Relaxed structures from a DFT study of these cases:
- a single Cu adatom on hydroxylated α-Al2O3(0001), with 15.3 bridging OH per nm²
- a 2-atom Cu cluster on hydroxylated α-Al2O3(0001), with 15.3 bridging OH per nm²
- a 3-atom Cu cluster on hydroxylated α-Al2O3(0001), with 15.3 bridging OH per nm²
- a 4-atom Cu cluster on hydroxylated α-Al2O3(0001), with 15.3 bridging OH per nm²
- a 5-atom Cu cluster on hydroxylated α-Al2O3(0001), with 15.3 bridging OH per nm²
- a 6-atom Cu cluster on hydroxylated α-Al2O3(0001), with 15.3 bridging OH per nm²

They can include metastable forms and reference structures, such as a clean host or a free molecule. Learned potentials proposed many of the starting structures, and made any amorphous part.

A slab (Al49Cu4H21O84), relaxed in PBEsol with the first 35 atoms held:
158
Lattice="12.5758 0 0 -6.2879 10.891 0 0 0 26" pbc="T T F"
Al 0.001 0 2
Al 8.085 1.556 2
Al 3.594 3.112 2
Al -0.897 4.668 2
Al 7.187 6.224 2
Al 2.696 7.78 2
Al -1.796 9.336 2
O 11.002 0.59 2.137
O 1.299 1.069 2.137
O 3.871 1.453 2.137
O 6.511 2.146 2.137
O 9.383 2.625 2.137
O -0.621 3.009 2.137
O 2.019 3.702 2.137
O 4.892 4.181 2.137
O 7.464 4.565 2.137
O -2.472 5.258 2.137
O 0.401 5.737 2.137
O 2.972 6.121 2.137
O 5.612 6.814 2.137
O -4.091 7.293 2.137
O -1.519 7.677 2.137
O 1.121 8.369 2.137
O 3.994 8.848 2.137
O 6.565 9.233 2.137
O -3.37 9.925 2.137
O -0.498 10.404 2.137
O 2.074 10.788 2.137
Al 5.39 1.038 3.002
Al 0.899 2.594 3.002
Al 8.984 4.149 3.002
Al 4.492 5.705 3.002
Al 0.001 7.261 3.002
Al -4.49 8.817 3.002
Al 3.594 10.373 3.002
Al 2.694 0.52 3.291
Al 10.779 2.075 3.294
Al 6.29 3.631 3.293
Al 1.797 5.187 3.293
Al -2.694 6.741 3.293
Al 5.391 8.298 3.294
Al 0.9 9.854 3.29
O 4.271 0.068 4.285
O 6.787 0.556 4.285
O 9.599 0.93 4.29
O -0.218 1.623 4.29
O 2.296 2.113 4.289
O 5.105 2.488 4.288
O 7.869 3.179 4.288
O 10.38 3.668 4.288
O 0.617 4.045 4.289
O 3.376 4.736 4.291
O 5.889 5.225 4.288
O 8.703 5.601 4.288
O -1.114 6.29 4.289
O 1.399 6.782 4.29
O 4.212 7.157 4.29
O 6.97 7.847 4.292
O -3.096 8.339 4.287
O -0.277 8.711 4.287
O 2.479 9.401 4.29
O 4.99 9.89 4.29
O -4.772 10.268 4.291
Al -1.794 9.334 5.147
Al 12.575 -0.001 5.166
Al 8.086 1.555 5.168
Al 3.591 3.112 5.167
Al -0.899 4.666 5.168
Al 7.19 6.221 5.168
Al 2.699 7.778 5.163
Al 5.389 1.042 5.614
Al 0.892 2.599 5.623
Al 8.981 4.145 5.626
Al 4.492 5.703 5.626
Al 0.002 7.258 5.625
Al -4.494 8.817 5.627
Al 3.591 10.373 5.625
O 8.357 0.108 6.487
O 11.187 0.475 6.489
O 1.106 0.965 6.481
O 3.868 1.667 6.488
O 6.698 2.038 6.471
O 9.196 2.511 6.486
O -0.624 3.233 6.483
O 2.205 3.587 6.488
O 4.706 4.069 6.484
O 7.464 4.79 6.481
O -2.289 5.142 6.486
O 0.217 5.63 6.486
O 2.97 6.343 6.481
O 5.799 6.701 6.488
O 8.3 7.189 6.487
O -1.532 7.893 6.462
O 1.315 8.263 6.496
O 3.808 8.744 6.497
O 6.567 9.459 6.487
O -3.185 9.821 6.499
O -0.696 10.294 6.463
Al 2.673 0.529 7.395
Al 10.779 2.071 7.419
Al 6.295 3.627 7.409
Al 1.797 5.181 7.419
Al -2.697 6.733 7.415
Al 5.401 8.296 7.417
Al 0.881 9.858 7.404
Al 2.688 7.781 7.744
Al -1.805 9.32 7.712
Al 12.555 0.02 7.757
Al 8.06 1.57 7.758
Al 3.575 3.135 7.756
Al -0.923 4.686 7.755
Al 7.163 6.241 7.756
H 4.924 0.652 8.537
O 6.888 0.447 8.576
O 9.605 1.069 8.591
O 2.443 1.99 8.63
O 5.121 2.63 8.585
O 10.517 3.549 8.639
O 0.623 4.199 8.602
O 6.031 5.101 8.639
O 8.709 5.758 8.601
O 1.545 6.673 8.642
O 4.228 7.3 8.595
O -2.939 8.234 8.649
O -0.269 8.857 8.56
O 5.139 9.774 8.647
O -4.748 10.433 8.602
O 4.155 0.018 8.654
O -0.419 1.549 8.659
H 0.341 2.18 8.672
O 7.664 3.1 8.656
H 8.434 3.719 8.678
O 3.173 4.659 8.66
H 3.939 5.282 8.68
O -1.32 6.219 8.651
H -0.56 6.85 8.675
O 6.771 7.772 8.661
H 7.54 8.39 8.684
O 2.335 9.333 8.701
H 3.094 9.977 8.654
H 7.021 0.199 9.529
H 9.746 1.295 9.522
H 2.783 1.731 9.508
H 5.301 2.847 9.511
H -1.653 3.241 9.467
H 0.784 4.48 9.514
H 6.448 4.786 9.458
H 8.88 6.038 9.511
H 1.935 6.383 9.484
H 4.402 7.55 9.513
H -2.508 7.934 9.469
H -0.153 9.1 9.525
H 5.55 9.47 9.474
H -4.604 10.7 9.526
Cu -2.054 10.625 10.549
Cu 1.589 9.441 10.569
Cu -0.202 9.944 11.84
Cu -2.305 10.498 12.765

A slab (Al49Cu4H21O84), relaxed in rev-vdW-DF2 with the first 35 atoms held:
158
Lattice="12.5758 0 0 -6.2879 10.891 0 0 0 26" pbc="T T F"
Al 0.001 0 2
Al 8.085 1.556 2
Al 3.594 3.112 2
Al -0.897 4.668 2
Al 7.187 6.224 2
Al 2.696 7.78 2
Al -1.796 9.336 2
O 11.002 0.59 2.137
O 1.299 1.069 2.137
O 3.871 1.453 2.137
O 6.511 2.146 2.137
O 9.383 2.625 2.137
O -0.621 3.009 2.137
O 2.019 3.702 2.137
O 4.892 4.181 2.137
O 7.464 4.565 2.137
O -2.472 5.258 2.137
O 0.401 5.737 2.137
O 2.972 6.121 2.137
O 5.612 6.814 2.137
O -4.091 7.293 2.137
O -1.519 7.677 2.137
O 1.121 8.369 2.137
O 3.994 8.848 2.137
O 6.565 9.233 2.137
O -3.37 9.925 2.137
O -0.498 10.404 2.137
O 2.074 10.788 2.137
Al 5.39 1.038 3.002
Al 0.899 2.594 3.002
Al 8.984 4.149 3.002
Al 4.492 5.705 3.002
Al 0.001 7.261 3.002
Al -4.49 8.817 3.002
Al 3.594 10.373 3.002
Al 2.694 0.52 3.299
Al 10.779 2.075 3.302
Al 6.29 3.631 3.301
Al 1.797 5.186 3.301
Al -2.694 6.741 3.301
Al 5.391 8.298 3.302
Al 0.9 9.854 3.299
O 4.27 0.067 4.295
O 6.789 0.556 4.296
O 9.598 0.932 4.299
O -0.219 1.622 4.3
O 2.297 2.113 4.299
O 5.105 2.489 4.298
O 7.868 3.178 4.298
O 10.382 3.668 4.298
O 0.616 4.046 4.299
O 3.375 4.735 4.301
O 5.891 5.224 4.299
O 8.702 5.602 4.298
O -1.114 6.289 4.299
O 1.4 6.781 4.3
O 4.211 7.158 4.3
O 6.969 7.846 4.302
O -3.094 8.339 4.297
O -0.278 8.712 4.296
O 2.478 9.4 4.3
O 4.992 9.89 4.3
O -4.773 10.269 4.301
Al 12.575 -0.001 5.18
Al 8.085 1.556 5.182
Al 3.591 3.113 5.181
Al -0.899 4.666 5.182
Al 7.19 6.221 5.182
Al 2.699 7.778 5.177
Al -1.794 9.335 5.161
Al 5.388 1.043 5.631
Al 0.892 2.599 5.64
Al 8.981 4.145 5.643
Al 4.493 5.703 5.643
Al 0.002 7.258 5.642
Al -4.495 8.817 5.644
Al 3.592 10.373 5.641
O 8.357 0.108 6.506
O 11.185 0.477 6.508
O 1.109 0.965 6.501
O 3.868 1.665 6.509
O 6.697 2.038 6.493
O 9.199 2.512 6.506
O -0.625 3.231 6.505
O 2.204 3.589 6.507
O 4.708 4.07 6.505
O 7.463 4.788 6.503
O -2.289 5.144 6.506
O 0.219 5.63 6.507
O 2.969 6.34 6.503
O 5.798 6.703 6.508
O 8.303 7.189 6.508
O -1.532 7.891 6.484
O 1.314 8.264 6.512
O 3.81 8.744 6.517
O 6.565 9.456 6.508
O -3.186 9.822 6.518
O -0.694 10.295 6.485
Al 2.674 0.528 7.422
Al 10.78 2.071 7.447
Al 6.296 3.626 7.438
Al 1.798 5.181 7.447
Al -2.696 6.732 7.442
Al 5.401 8.295 7.446
Al 0.883 9.857 7.426
Al -1.805 9.321 7.738
Al 12.555 0.02 7.782
Al 8.063 1.57 7.783
Al 3.576 3.135 7.782
Al -0.922 4.687 7.782
Al 7.164 6.241 7.783
Al 2.687 7.782 7.769
O 6.89 0.448 8.607
H 4.919 0.642 8.58
O 9.606 1.072 8.623
O 5.12 2.631 8.618
O 0.623 4.201 8.633
O 8.709 5.76 8.632
O 4.226 7.304 8.626
O -0.267 8.858 8.586
O -4.749 10.434 8.632
O 4.153 0.012 8.689
O -0.417 1.546 8.689
O 2.437 1.996 8.654
H 0.339 2.175 8.714
O 7.665 3.097 8.687
O 10.512 3.555 8.666
H 8.431 3.714 8.722
O 3.173 4.656 8.691
O 6.025 5.107 8.666
H 3.936 5.278 8.724
O -1.319 6.217 8.682
O 1.538 6.679 8.666
H -0.561 6.844 8.717
O 6.771 7.769 8.692
O -2.944 8.24 8.675
H 7.537 8.386 8.727
O 2.329 9.331 8.728
O 5.132 9.781 8.673
H 3.089 9.968 8.689
H 5.298 2.833 9.548
H -1.701 3.277 9.522
H 6.399 4.823 9.515
H 8.879 6.013 9.55
H 1.88 6.421 9.537
H -2.555 7.962 9.522
H -0.137 9.073 9.548
H 5.5 9.507 9.529
H 7.03 0.218 9.557
H 9.747 1.279 9.558
H 2.732 1.769 9.553
H 0.784 4.457 9.552
H 4.398 7.527 9.551
H -4.617 10.68 9.562
Cu -2.095 10.643 10.622
Cu 1.608 9.438 10.666
Cu -0.217 9.946 11.937
Cu -2.373 10.497 12.86

A slab (Al49Cu5H21O84, net moment 1 μB), relaxed in r2SCAN+rVV10 with the first 35 atoms held:
159
Lattice="12.5758 0 0 -6.2879 10.891 0 0 0 26" pbc="T T F"
Al 0.001 0 2
Al 8.085 1.556 2
Al 3.594 3.112 2
Al -0.897 4.668 2
Al 7.187 6.224 2
Al 2.696 7.78 2
Al -1.796 9.336 2
O 11.002 0.59 2.137
O 1.299 1.069 2.137
O 3.871 1.453 2.137
O 6.511 2.146 2.137
O 9.383 2.625 2.137
O -0.621 3.009 2.137
O 2.019 3.702 2.137
O 4.892 4.181 2.137
O 7.464 4.565 2.137
O -2.472 5.258 2.137
O 0.401 5.737 2.137
O 2.972 6.121 2.137
O 5.612 6.814 2.137
O -4.091 7.293 2.137
O -1.519 7.677 2.137
O 1.121 8.369 2.137
O 3.994 8.848 2.137
O 6.565 9.233 2.137
O -3.37 9.925 2.137
O -0.498 10.404 2.137
O 2.074 10.788 2.137
Al 5.39 1.038 3.002
Al 0.899 2.594 3.002
Al 8.984 4.149 3.002
Al 4.492 5.705 3.002
Al 0.001 7.261 3.002
Al -4.49 8.817 3.002
Al 3.594 10.373 3.002
Al 2.697 0.519 3.28
Al 10.78 2.076 3.28
Al 6.288 3.631 3.278
Al 1.797 5.186 3.283
Al -2.693 6.742 3.281
Al 5.391 8.297 3.279
Al 0.898 9.854 3.28
O 4.275 0.065 4.28
O 6.788 0.558 4.274
O 9.598 0.931 4.279
O -0.215 1.621 4.282
O 2.295 2.114 4.282
O 5.102 2.488 4.276
O 7.868 3.179 4.273
O 10.385 3.671 4.28
O 0.613 4.043 4.285
O 3.375 4.733 4.282
O 5.889 5.226 4.276
O 8.701 5.6 4.279
O -1.112 6.289 4.284
O 1.399 6.784 4.285
O 4.208 7.155 4.278
O 6.972 7.844 4.279
O -3.09 8.338 4.279
O -0.28 8.71 4.284
O 2.478 9.4 4.279
O 4.99 9.896 4.279
O -4.772 10.269 4.278
Al 8.081 1.559 5.142
Al 2.699 7.78 5.149
Al -6.283 10.889 5.142
Al 3.593 3.11 5.157
Al -0.898 4.669 5.159
Al 7.187 6.221 5.153
Al -1.794 9.333 5.156
Al 5.382 1.039 5.609
Al 0.897 2.593 5.616
Al 8.979 4.156 5.609
Al 4.489 5.701 5.611
Al 0.002 7.26 5.62
Al -4.487 8.812 5.612
Al 3.592 10.376 5.607
O 6.691 2.039 6.449
O 9.188 2.519 6.445
O 6.562 9.452 6.447
O 8.355 0.11 6.46
O 11.193 0.493 6.472
O 1.11 0.964 6.481
O 3.865 1.674 6.465
O -0.621 3.218 6.484
O 2.201 3.586 6.474
O 4.702 4.072 6.465
O 7.46 4.789 6.46
O -2.282 5.142 6.469
O 0.218 5.626 6.476
O 2.968 6.34 6.465
O 5.797 6.698 6.461
O 8.305 7.184 6.465
O -1.513 7.898 6.474
O 1.31 8.263 6.49
O 3.803 8.739 6.462
O -3.182 9.809 6.469
O -0.687 10.296 6.461
Al 2.708 0.511 7.401
Al 10.752 2.081 7.378
Al 6.285 3.631 7.39
Al 1.799 5.178 7.405
Al -2.689 6.737 7.401
Al 5.397 8.282 7.391
Al 0.882 9.864 7.389
Al 8.045 1.579 7.706
Al 3.57 3.127 7.732
Al -0.915 4.681 7.739
Al 7.169 6.24 7.725
Al 2.687 7.771 7.715
Al -1.809 9.348 7.732
Al 6.289 10.881 7.698
O 9.592 1.113 8.532
O 5.12 9.784 8.535
H 3.122 9.951 8.456
O 6.925 0.448 8.573
H 4.831 0.599 8.648
O 2.438 1.994 8.615
O 5.112 2.652 8.566
O 7.654 3.097 8.612
O 10.523 3.543 8.586
H 8.403 3.717 8.646
O 0.624 4.204 8.584
O 3.171 4.652 8.63
O 6.032 5.113 8.599
O 8.708 5.764 8.572
O -1.319 6.201 8.638
O 1.555 6.677 8.626
O 4.22 7.326 8.575
O 6.761 7.762 8.614
O -2.932 8.219 8.618
O -0.253 8.897 8.592
O 2.363 9.352 8.635
O -4.759 10.418 8.557
O -2.212 10.874 8.627
O -0.392 1.506 8.708
H 0.361 2.134 8.721
H 3.928 5.262 8.663
H -0.565 6.815 8.679
H 7.502 8.388 8.662
H 7.158 0.295 9.507
H 9.62 1.332 9.482
H 2.808 1.715 9.457
H 5.3 2.865 9.48
H -1.858 3.317 9.502
H 0.778 4.454 9.496
H 6.384 4.848 9.452
H 8.861 6.014 9.484
H 1.935 6.4 9.465
H 4.386 7.575 9.49
H -2.558 7.945 9.459
H -0.119 9.196 9.498
H 5.279 9.577 9.472
H -4.6 10.575 9.488
Cu 11.493 0.914 10.494
Cu 2.53 9.726 10.601
Cu 4.657 9.842 11.68
Cu 9.529 0.787 11.754
Cu 1.076 10.877 11.971

A slab (Al49Cu5H21O84, net moment 1 μB), relaxed in r2SCAN+rVV10 with the first 35 atoms held:
159
Lattice="12.5758 0 0 -6.2879 10.891 0 0 0 26" pbc="T T F"
Al 0.001 0 2
Al 8.085 1.556 2
Al 3.594 3.112 2
Al -0.897 4.668 2
Al 7.187 6.224 2
Al 2.696 7.78 2
Al -1.796 9.336 2
O 11.002 0.59 2.137
O 1.299 1.069 2.137
O 3.871 1.453 2.137
O 6.511 2.146 2.137
O 9.383 2.625 2.137
O -0.621 3.009 2.137
O 2.019 3.702 2.137
O 4.892 4.181 2.137
O 7.464 4.565 2.137
O -2.472 5.258 2.137
O 0.401 5.737 2.137
O 2.972 6.121 2.137
O 5.612 6.814 2.137
O -4.091 7.293 2.137
O -1.519 7.677 2.137
O 1.121 8.369 2.137
O 3.994 8.848 2.137
O 6.565 9.233 2.137
O -3.37 9.925 2.137
O -0.498 10.404 2.137
O 2.074 10.788 2.137
Al 5.39 1.038 3.002
Al 0.899 2.594 3.002
Al 8.984 4.149 3.002
Al 4.492 5.705 3.002
Al 0.001 7.261 3.002
Al -4.49 8.817 3.002
Al 3.594 10.373 3.002
Al 2.695 0.518 3.283
Al 10.78 2.074 3.282
Al 6.29 3.629 3.28
Al 1.796 5.187 3.28
Al -2.693 6.743 3.28
Al 5.391 8.3 3.28
Al 0.898 9.854 3.279
O 4.274 0.066 4.281
O 6.788 0.559 4.276
O 9.598 0.932 4.278
O -0.213 1.622 4.284
O 2.298 2.117 4.284
O 5.106 2.489 4.278
O 7.871 3.176 4.278
O 10.384 3.67 4.278
O 0.618 4.044 4.283
O 3.377 4.732 4.279
O 5.889 5.228 4.278
O 8.702 5.602 4.277
O -1.114 6.288 4.28
O 1.398 6.782 4.274
O 4.207 7.154 4.278
O 6.972 7.845 4.281
O -3.094 8.338 4.281
O -0.287 8.712 4.277
O 2.477 9.402 4.273
O 4.995 9.894 4.279
O -4.777 10.267 4.284
Al 3.598 3.112 5.147
Al 7.191 6.221 5.142
Al 2.691 7.781 5.142
Al 0 0.001 5.16
Al 8.085 1.554 5.152
Al -0.897 4.665 5.154
Al -1.797 9.334 5.156
Al 5.389 1.034 5.611
Al 0.9 2.592 5.619
Al 8.987 4.145 5.612
Al 4.492 5.709 5.605
Al -0.009 7.265 5.609
Al -4.492 8.816 5.616
Al 3.59 10.378 5.609
O 7.462 4.784 6.447
O 3.798 8.741 6.444
O 8.359 0.121 6.46
O 11.192 0.474 6.469
O 1.116 0.961 6.476
O 3.867 1.674 6.464
O 6.695 2.03 6.461
O 9.204 2.516 6.464
O -0.615 3.232 6.473
O 2.209 3.597 6.49
O 4.703 4.073 6.463
O -2.284 5.142 6.468
O 0.21 5.632 6.462
O 2.963 6.332 6.457
O 5.806 6.714 6.464
O 8.297 7.187 6.479
O -1.525 7.899 6.467
O 1.3 8.259 6.455
O 6.566 9.443 6.483
O -3.189 9.811 6.473
O -0.688 10.296 6.465
Al 2.696 0.512 7.404
Al 10.785 2.069 7.399
Al 6.3 3.616 7.392
Al 1.776 5.199 7.378
Al -2.684 6.736 7.402
Al 5.366 8.301 7.377
Al 0.895 9.855 7.39
Al 12.557 0.012 7.74
Al 8.069 1.572 7.724
Al 3.591 3.104 7.709
Al -0.914 4.681 7.73
Al 7.185 6.216 7.697
Al 2.66 7.807 7.707
Al -1.821 9.352 7.731
H 4.015 5.311 8.441
O 6.023 5.114 8.539
O 4.207 7.327 8.513
O 6.931 0.446 8.598
O 9.607 1.096 8.57
O -0.422 1.534 8.635
O 2.455 2.018 8.623
O 5.12 2.657 8.571
O 7.661 3.091 8.613
O -2.035 3.552 8.614
O 0.646 4.23 8.583
O 3.268 4.697 8.629
O 8.713 5.753 8.555
O -1.315 6.206 8.626
O 1.545 6.67 8.588
O -2.953 8.219 8.612
O -0.279 8.876 8.566
O 2.264 9.32 8.613
O 5.129 9.764 8.583
H 3.015 9.937 8.649
O -4.765 10.433 8.583
O -2.22 10.876 8.627
H 4.823 0.596 8.661
H 0.333 2.145 8.674
H 8.4 3.718 8.665
H -0.567 6.826 8.651
O 6.787 7.73 8.699
H 7.541 8.355 8.713
H 7.283 0.183 9.451
H 9.762 1.342 9.482
H 2.822 1.749 9.469
H 5.299 2.885 9.488
H -1.672 3.28 9.46
H 0.769 4.502 9.495
H 6.202 4.925 9.476
H 8.859 5.905 9.489
H 1.826 6.5 9.496
H 4.286 7.469 9.479
H -2.597 7.944 9.46
H -0.102 9.105 9.479
H 5.316 9.525 9.495
H -4.609 10.673 9.496
Cu 6.123 7.093 10.526
Cu 3.464 4.889 10.552
Cu 4.086 6.944 11.71
Cu 5.531 5.178 11.782
Cu 3.325 4.925 12.787

A slab (Al49Cu5H21O84, net moment 1 μB), relaxed in r2SCAN+rVV10 with the first 35 atoms held:
159
Lattice="12.5758 0 0 -6.2879 10.891 0 0 0 26" pbc="T T F"
Al 0.001 0 2
Al 8.085 1.556 2
Al 3.594 3.112 2
Al -0.897 4.668 2
Al 7.187 6.224 2
Al 2.696 7.78 2
Al -1.796 9.336 2
O 11.002 0.59 2.137
O 1.299 1.069 2.137
O 3.871 1.453 2.137
O 6.511 2.146 2.137
O 9.383 2.625 2.137
O -0.621 3.009 2.137
O 2.019 3.702 2.137
O 4.892 4.181 2.137
O 7.464 4.565 2.137
O -2.472 5.258 2.137
O 0.401 5.737 2.137
O 2.972 6.121 2.137
O 5.612 6.814 2.137
O -4.091 7.293 2.137
O -1.519 7.677 2.137
O 1.121 8.369 2.137
O 3.994 8.848 2.137
O 6.565 9.233 2.137
O -3.37 9.925 2.137
O -0.498 10.404 2.137
O 2.074 10.788 2.137
Al 5.39 1.038 3.002
Al 0.899 2.594 3.002
Al 8.984 4.149 3.002
Al 4.492 5.705 3.002
Al 0.001 7.261 3.002
Al -4.49 8.817 3.002
Al 3.594 10.373 3.002
Al 2.697 0.52 3.281
Al 10.779 2.075 3.279
Al 6.288 3.63 3.281
Al 1.798 5.187 3.282
Al -2.693 6.743 3.28
Al 5.389 8.298 3.28
Al 0.898 9.854 3.281
O 4.275 0.065 4.28
O 6.787 0.56 4.276
O 9.597 0.934 4.279
O -0.214 1.623 4.277
O 2.297 2.115 4.28
O 5.105 2.489 4.279
O 7.868 3.178 4.28
O 10.383 3.67 4.279
O 0.614 4.043 4.282
O 3.378 4.732 4.282
O 5.89 5.229 4.281
O 8.7 5.601 4.28
O -1.113 6.287 4.281
O 1.399 6.781 4.278
O 4.21 7.155 4.28
O 6.971 7.844 4.28
O -3.093 8.337 4.279
O -0.284 8.71 4.278
O 2.478 9.401 4.276
O 4.992 9.897 4.276
O -4.775 10.267 4.278
Al 0.001 0.002 5.137
Al 7.188 6.223 5.147
Al 8.081 1.554 5.153
Al 3.596 3.11 5.157
Al -0.896 4.667 5.155
Al 2.694 7.779 5.151
Al -1.793 9.334 5.154
Al 5.386 1.036 5.614
Al 0.901 2.594 5.61
Al 8.981 4.15 5.609
Al 4.489 5.705 5.616
Al -0.001 7.259 5.614
Al -4.487 8.816 5.607
Al 3.588 10.379 5.611
O 3.8 8.741 6.449
O 8.359 0.122 6.46
O 11.197 0.495 6.461
O 1.114 0.959 6.467
O 3.869 1.677 6.467
O 6.693 2.032 6.468
O 9.19 2.52 6.461
O -0.62 3.223 6.474
O 2.205 3.588 6.47
O 4.708 4.076 6.47
O 7.46 4.787 6.462
O -2.284 5.143 6.465
O 0.216 5.626 6.47
O 2.972 6.343 6.466
O 5.8 6.707 6.484
O 8.297 7.186 6.474
O -1.521 7.897 6.464
O 1.304 8.254 6.464
O 6.558 9.441 6.454
O -3.184 9.812 6.463
O -0.682 10.296 6.465
Al 2.708 0.515 7.402
Al 10.759 2.083 7.375
Al 6.286 3.623 7.396
Al 1.804 5.183 7.399
Al -2.683 6.738 7.394
Al 5.362 8.303 7.376
Al 0.901 9.85 7.393
Al 8.059 1.57 7.729
Al 3.572 3.129 7.733
Al -0.912 4.687 7.731
Al 7.179 6.216 7.71
Al 2.67 7.794 7.723
Al -1.812 9.354 7.726
Al 6.288 10.887 7.689
O 5.119 9.799 8.536
O -4.761 10.421 8.54
O 6.941 0.44 8.613
O 9.617 1.112 8.556
O -0.359 1.559 8.644
O 2.432 1.999 8.6
H 0.395 2.187 8.599
O 5.114 2.659 8.571
O 7.659 3.098 8.621
O -2.052 3.554 8.586
H 8.415 3.707 8.645
O 0.625 4.2 8.572
O 3.17 4.65 8.63
O 6.045 5.125 8.617
O 8.715 5.761 8.565
O -1.321 6.206 8.63
O 1.548 6.663 8.609
O 4.223 7.347 8.574
O 6.832 7.777 8.645
O -2.955 8.226 8.597
H 7.595 8.391 8.562
O -0.276 8.874 8.567
O 2.269 9.318 8.614
H 3.022 9.932 8.648
O -2.215 10.874 8.624
H 4.826 0.597 8.663
H 3.92 5.266 8.676
H -0.571 6.825 8.665
H 7.31 0.169 9.458
H 9.756 1.229 9.505
H 2.738 1.72 9.467
H 5.279 2.878 9.488
H -1.812 3.322 9.487
H 0.794 4.433 9.485
H 6.407 4.836 9.459
H 8.896 5.968 9.482
H 1.912 6.41 9.461
H 4.318 7.618 9.503
H -2.624 7.979 9.464
H -0.101 9.105 9.479
H 5.244 9.645 9.489
H -4.658 10.526 9.493
Cu 11.957 1.032 10.52
Cu 6.369 8.021 10.556
Cu 6.32 10.042 11.72
Cu 4.568 8.532 11.918
Cu 10.459 0.019 11.954

A slab (Al49Cu5H21O84, net moment 1 μB), relaxed in PBEsol with the first 35 atoms held:
159
Lattice="12.5758 0 0 -6.2879 10.891 0 0 0 26" pbc="T T F"
Al 0.001 0 2
Al 8.085 1.556 2
Al 3.594 3.112 2
Al -0.897 4.668 2
Al 7.187 6.224 2
Al 2.696 7.78 2
Al -1.796 9.336 2
O 11.002 0.59 2.137
O 1.299 1.069 2.137
O 3.871 1.453 2.137
O 6.511 2.146 2.137
O 9.383 2.625 2.137
O -0.621 3.009 2.137
O 2.019 3.702 2.137
O 4.892 4.181 2.137
O 7.464 4.565 2.137
O -2.472 5.258 2.137
O 0.401 5.737 2.137
O 2.972 6.121 2.137
O 5.612 6.814 2.137
O -4.091 7.293 2.137
O -1.519 7.677 2.137
O 1.121 8.369 2.137
O 3.994 8.848 2.137
O 6.565 9.233 2.137
O -3.37 9.925 2.137
O -0.498 10.404 2.137
O 2.074 10.788 2.137
Al 5.39 1.038 3.002
Al 0.899 2.594 3.002
Al 8.984 4.149 3.002
Al 4.492 5.705 3.002
Al 0.001 7.261 3.002
Al -4.49 8.817 3.002
Al 3.594 10.373 3.002
Al 2.695 0.518 3.296
Al 10.781 2.074 3.294
Al 6.29 3.63 3.291
Al 1.796 5.187 3.293
Al -2.693 6.743 3.292
Al 5.39 8.3 3.293
Al 0.898 9.854 3.291
O 4.272 0.068 4.291
O 6.786 0.556 4.286
O 9.602 0.932 4.288
O -0.215 1.624 4.294
O 2.297 2.116 4.295
O 5.109 2.488 4.287
O 7.869 3.178 4.287
O 10.383 3.668 4.288
O 0.621 4.044 4.294
O 3.376 4.734 4.289
O 5.887 5.225 4.287
O 8.705 5.602 4.287
O -1.116 6.29 4.29
O 1.396 6.78 4.284
O 4.21 7.154 4.288
O 6.971 7.847 4.29
O -3.096 8.336 4.291
O -0.285 8.712 4.287
O 2.476 9.403 4.282
O 4.994 9.892 4.29
O -4.774 10.267 4.294
Al 0.001 0 5.173
Al 8.086 1.554 5.165
Al 3.6 3.113 5.16
Al -0.897 4.664 5.168
Al 7.191 6.221 5.154
Al 2.691 7.78 5.156
Al -1.797 9.334 5.169
Al 5.389 1.034 5.623
Al 0.9 2.592 5.632
Al 8.985 4.144 5.625
Al 4.492 5.709 5.619
Al -0.01 7.264 5.621
Al -4.493 8.816 5.628
Al 3.589 10.377 5.622
O 8.358 0.121 6.476
O 11.192 0.472 6.489
O 1.116 0.959 6.495
O 3.866 1.673 6.481
O 6.695 2.031 6.481
O 9.204 2.514 6.481
O -0.615 3.232 6.49
O 2.21 3.599 6.512
O 4.703 4.072 6.484
O 7.458 4.784 6.464
O -2.285 5.141 6.488
O 0.208 5.633 6.482
O 2.96 6.331 6.474
O 5.809 6.716 6.481
O 8.298 7.187 6.498
O -1.526 7.9 6.483
O 1.3 8.258 6.475
O 3.796 8.739 6.463
O 6.565 9.443 6.502
O -3.189 9.81 6.492
O -0.688 10.295 6.482
Al 2.696 0.511 7.424
Al 10.785 2.069 7.419
Al 6.299 3.615 7.42
Al 1.774 5.201 7.401
Al -2.684 6.736 7.422
Al 5.365 8.301 7.398
Al 0.895 9.855 7.41
Al 3.59 3.102 7.737
Al 7.186 6.215 7.723
Al 2.658 7.808 7.737
Al 12.555 0.01 7.769
Al 8.067 1.574 7.75
Al -0.917 4.682 7.759
Al -1.822 9.352 7.758
H 4.038 5.331 8.466
O 4.211 7.309 8.533
O 6.924 0.441 8.633
O 9.61 1.081 8.598
O 5.12 2.641 8.608
O 7.665 3.098 8.645
O 0.649 4.216 8.611
O 6.006 5.117 8.563
O 8.717 5.732 8.581
O 1.538 6.666 8.626
O -2.96 8.215 8.647
O -0.277 8.86 8.594
O 2.266 9.33 8.645
O 5.117 9.761 8.614
O -4.762 10.414 8.611
H 4.841 0.612 8.682
O -0.416 1.541 8.668
O 2.448 2.012 8.657
H 0.353 2.158 8.69
O -2.038 3.546 8.652
H 8.41 3.741 8.685
O 3.279 4.704 8.667
O -1.312 6.215 8.659
H -0.549 6.843 8.668
O 6.8 7.737 8.737
H 7.567 8.371 8.742
H 3.033 9.952 8.664
O -2.216 10.884 8.659
H 7.333 0.143 9.462
H 9.764 1.368 9.509
H 2.869 1.709 9.48
H 5.287 2.926 9.523
H -1.614 3.236 9.47
H 0.779 4.521 9.524
H 6.168 4.953 9.524
H 8.851 5.924 9.52
H 1.877 6.473 9.526
H 4.31 7.42 9.52
H -2.548 7.902 9.47
H -0.097 9.125 9.507
H 5.331 9.481 9.522
H -4.604 10.691 9.525
Cu 6.13 7.104 10.539
Cu 3.467 4.914 10.574
Cu 4.095 6.96 11.723
Cu 5.542 5.188 11.795
Cu 3.353 4.948 12.816
